Relaxed surfaces of CNTi2 (R-3m)

Miller indices refer to the conventional cell with roughly a = 3.0 Å, c = 14.8 Å. A slab's termination, or an adsorbate's site, needn't be the most stable one. Unless it was free, the lattice is the bulk crystal's, which may come from another functional.

A (10-14) slab (4 C, 4 N and 8 Ti atoms), relaxed in RPBE:
16
Lattice="3.0488 0 0 0 6.1111 0 0 0 21.1895" pbc="T T F"
C 1.524 4.576 7.322
N 1.524 1.536 7.351
Ti 0 0.003 7.455
Ti 0 3.062 7.489
Ti 1.524 1.504 9.548
N 0 3.057 9.476
Ti 1.524 4.607 9.549
C 0 6.108 9.49
Ti 0 0.017 11.642
Ti 0 3.026 11.641
C 1.524 1.525 11.699
N 1.524 4.575 11.713
Ti 1.524 1.518 13.735
Ti 1.524 4.57 13.7
N 0 6.097 13.839
C 0 3.056 13.868

A (10-14) slab with H added as an adsorbate (8 C, 1 H, 8 N and 16 Ti atoms), relaxed in RPBE with the first 16 atoms held:
33
Lattice="6.0976 0 0 0 6.1111 0 0 0 21.1895" pbc="T T F"
N 1.524 1.536 6.101
N 4.573 1.536 6.101
C 1.524 4.576 6.072
C 4.573 4.576 6.072
Ti 0 0.003 6.205
Ti 3.049 0.003 6.205
Ti 0 3.062 6.239
Ti 3.049 3.062 6.239
N 0 3.057 8.226
N 3.049 3.057 8.226
C 0 6.108 8.24
C 3.049 6.108 8.24
Ti 1.524 1.504 8.298
Ti 4.573 1.504 8.298
Ti 1.524 4.607 8.299
Ti 4.573 4.607 8.299
Ti 0 0.018 10.387
Ti 3.049 0.014 10.37
C 1.523 1.526 10.446
C 4.575 1.526 10.446
Ti 0 3.024 10.381
Ti 3.049 3.023 10.381
N 1.524 4.576 10.458
N 4.574 4.575 10.458
Ti 1.561 4.601 12.421
Ti 4.537 4.601 12.421
Ti 1.554 1.49 12.462
Ti 4.544 1.49 12.462
C 3.049 3.057 12.617
N 0 6.094 12.592
N 3.049 6.097 12.608
C 0 3.054 12.705
H 0.001 3.081 13.827

A (10-14) slab with H added as an adsorbate (8 C, 1 H, 8 N and 16 Ti atoms), relaxed in RPBE with the first 16 atoms held:
33
Lattice="6.0976 0 0 0 6.1111 0 0 0 21.1895" pbc="T T F"
N 1.524 1.536 6.101
N 4.573 1.536 6.101
C 1.524 4.576 6.072
C 4.573 4.576 6.072
Ti 0 0.003 6.205
Ti 3.049 0.003 6.205
Ti 0 3.062 6.239
Ti 3.049 3.062 6.239
N 0 3.057 8.226
N 3.049 3.057 8.226
C 0 6.108 8.24
C 3.049 6.108 8.24
Ti 1.524 1.504 8.298
Ti 4.573 1.504 8.298
Ti 1.524 4.607 8.299
Ti 4.573 4.607 8.299
Ti 0 0.01 10.317
Ti 3.049 0.022 10.4
Ti 0 3.023 10.398
Ti 3.049 3.031 10.367
C 1.518 1.518 10.455
C 4.58 1.518 10.454
N 1.518 4.582 10.464
N 4.58 4.582 10.464
Ti 1.559 4.54 12.444
Ti 4.538 4.54 12.444
Ti 1.555 1.557 12.486
Ti 4.543 1.557 12.486
C 0 3.064 12.627
C 3.049 3.059 12.645
N 3.049 6.097 12.607
N 0 6.108 12.913
H 0 6.068 13.949
